Relaxed surfaces of BaAuGa (P63/mmc)

Miller indices refer to the conventional cell with roughly a = 4.5 Å, c = 9.4 Å. A slab's termination, or an adsorbate's site, needn't be the most stable one. Unless it was free, the lattice is the bulk crystal's, which may come from another functional.

A (10-12) slab (8 Au, 8 Ba and 8 Ga atoms, net moment 0.7 μB), relaxed in r2SCAN:
24
Lattice="4.581 0 0 0 12.3456 0 0 0 25.8993" pbc="T T F"
Ga 2.291 11.338 8.094
Ba 2.291 2.473 8.345
Au 0 5.077 8.357
Ba 0 8.624 8.358
Ga 2.291 5.996 8.865
Au 0 12.177 8.861
Ga 0 1.512 10.814
Au 2.291 7.719 10.783
Ba 2.291 11.146 11.539
Ba 0 4.91 11.591
Ga 0 8.474 11.841
Au 2.291 2.322 11.926
Au 0 10.087 13.973
Ga 2.291 3.935 14.058
Ba 2.291 7.5 14.309
Ba 0 1.264 14.361
Au 0 4.691 15.116
Ga 2.291 10.898 15.085
Au 2.291 0.232 17.038
Ga 0 6.413 17.035
Ba 2.291 3.786 17.542
Au 2.291 7.332 17.542
Ba 0 9.937 17.554
Ga 0 1.072 17.805

A (11-24) slab (16 Au, 16 Ba and 16 Ga atoms), relaxed in r2SCAN:
48
Lattice="7.8282 0 0 0 13.2317 0 0 0 27.368" pbc="T T F"
Ba 3.979 5.08 7.921
Ba 3.849 11.696 7.921
Ga 5.303 1.789 8.007
Ga 2.525 8.405 8.007
Au 2.781 1.644 8.295
Au 5.047 8.26 8.295
Ga 1.173 0.06 9.525
Au 6.458 0.105 9.515
Ba 0.091 3.425 9.538
Au 1.37 6.721 9.515
Ga 6.655 6.676 9.525
Ba 7.737 10.041 9.538
Au 5.298 5.087 11.122
Ga 2.676 5.154 11.138
Au 2.53 11.703 11.122
Ga 5.153 11.77 11.138
Ba 3.933 1.871 11.31
Ba 3.895 8.487 11.31
Au 1.342 3.585 12.836
Ga 6.553 3.597 12.842
Ga 1.275 10.213 12.842
Au 6.486 10.201 12.836
Ba 7.822 0.265 12.88
Ba 0.007 6.881 12.88
Ga 2.639 1.976 14.526
Au 5.256 1.988 14.532
Ba 3.908 5.308 14.488
Au 2.572 8.604 14.532
Ga 5.189 8.592 14.526
Ba 3.921 11.924 14.488
Ba 0.019 3.702 16.058
Ba 7.809 10.318 16.058
Ga 6.59 0.419 16.23
Au 1.384 0.486 16.246
Ga 1.239 7.035 16.23
Au 6.444 7.102 16.246
Ba 4.005 2.148 17.83
Ga 5.087 5.513 17.843
Ba 3.823 8.764 17.83
Ga 2.741 12.129 17.843
Au 2.544 5.468 17.853
Au 5.284 12.084 17.853
Au 6.695 3.929 19.073
Au 1.133 10.545 19.073
Ba 0.065 0.493 19.447
Ga 1.389 3.784 19.361
Ba 7.763 7.109 19.447
Ga 6.44 10.4 19.361

A (10-13) slab (20 Au, 20 Ba and 20 Ga atoms, net moment 0.4 μB), relaxed in r2SCAN:
60
Lattice="9.0701 0 0 -2.1288 15.2258 0 0 0 28.1949" pbc="T T F"
Ba -0.065 3.491 7.944
Ga -0.038 6.783 8.398
Ga 4.49 4.196 9.123
Au 2.168 5.548 9.063
Au 6.815 5.575 9.077
Ba 2.242 9.106 9.166
Ba 6.809 9.143 9.153
Au 2.284 12.554 9.738
Au 6.822 12.586 9.749
Ga 0.013 11.567 10.138
Ga 4.553 11.56 10.09
Ga 2.263 3.342 10.447
Ba 0.083 15.107 10.372
Ba 4.565 15.112 10.36
Ga 6.705 3.357 10.465
Au -0.059 2.285 11.15
Au 4.481 2.452 11.349
Ba -0.029 5.964 11.749
Au 0.005 9.49 11.689
Au 4.54 9.49 11.694
Ba 4.512 6.108 11.862
Ga 2.249 8.542 12.616
Ga 6.813 8.548 12.606
Ga 4.47 0.428 12.97
Ga 8.994 0.439 12.978
Ba 2.307 12.083 12.969
Ba 6.844 12.085 12.982
Au 0.047 14.563 13.818
Au 4.609 14.554 13.822
Ba 2.223 2.9 14.091
Ba 6.755 2.911 14.104
Au 2.239 6.483 14.373
Au 6.802 6.473 14.377
Ga -0.016 5.372 15.217
Ga 4.508 5.382 15.225
Ba 0.005 8.951 15.213
Ba 4.541 8.954 15.226
Ga 0.036 12.488 15.589
Ga 4.599 12.495 15.579
Ba 2.337 14.929 16.333
Ba 6.878 15.073 16.446
Au 2.308 11.547 16.501
Au 6.844 11.547 16.506
Au 4.496 3.359 16.846
Au -0.033 3.525 17.045
Ga 2.272 2.453 17.729
Ga 6.715 2.469 17.748
Ba 2.284 5.924 17.835
Ba 6.766 5.929 17.823
Ga 2.296 9.476 18.105
Ga 6.836 9.47 18.057
Au 0.027 8.451 18.446
Au 4.565 8.482 18.457
Ba 0.04 11.893 19.042
Ba 4.606 11.93 19.029
Au 2.163 0.236 19.118
Au 6.81 0.262 19.132
Ga 4.488 1.614 19.072
Ga 6.887 14.253 19.797
Ba -0.027 2.319 20.25

A (0001) slab (8 Au, 8 Ba and 8 Ga atoms, net moment 0.2 μB), relaxed in r2SCAN:
24
Lattice="4.581 0 0 0 7.8282 0 0 0 34.8928" pbc="T T F"
Ba 2.291 3.938 8.266
Au 0 2.565 10.182
Ga 0 5.296 10.243
Ga 2.291 1.225 10.295
Au 2.291 6.51 10.409
Ba 0 0.027 12.662
Ba 2.291 3.923 12.688
Ga 0 2.616 15.045
Au 0 5.23 15.035
Au 2.291 1.31 15.063
Ga 2.291 6.532 15.064
Ba 2.291 3.914 17.441
Ba 0 0 17.452
Ga 2.291 1.298 19.848
Au 0 2.604 19.83
Ga 0 5.21 19.829
Au 2.291 6.512 19.858
Ba 2.291 3.887 22.231
Ba 0 7.82 22.205
Au 0 5.232 24.484
Ga 0 2.69 24.598
Au 2.291 1.349 24.711
Ga 2.291 6.446 24.65
Ba 0 7.804 26.627
